Relaxed surfaces of ThSF2 (Pmmn)

Miller indices refer to the conventional cell with roughly a = 5.6 Å, b = 4.0 Å, c = 5.5 Å. A slab's termination, or an adsorbate's site, needn't be the most stable one. Unless it was free, the lattice is the bulk crystal's, which may come from another functional.

A (101) slab (12 F, 6 S and 6 Th atoms), relaxed in r2SCAN with the first 8 atoms held:
24
Lattice="4.1183 0 0 0 7.9816 0 0 0 26.5149" pbc="T T F"
F 3.089 4.94 11.767
S 1.03 7.318 11.992
F 1.03 2.234 12.894
Th 1.03 4.67 13.17
Th 3.089 0.877 13.344
F 3.089 3.313 13.621
S 3.089 6.211 14.523
F 1.03 0.607 14.748
F 3.089 0.246 7.945
S 1.03 2.864 8.036
F 1.03 5.855 8.534
Th 1.03 0.202 9.186
Th 3.089 4.302 9.38
F 3.089 6.62 9.759
S 3.089 1.726 10.595
F 1.03 4.257 10.704
F 3.089 1.29 15.811
S 1.03 3.822 15.92
F 1.03 6.909 16.756
Th 1.03 1.245 17.135
Th 3.089 5.345 17.329
F 3.089 7.674 17.981
S 3.089 2.683 18.479
F 1.03 5.301 18.57
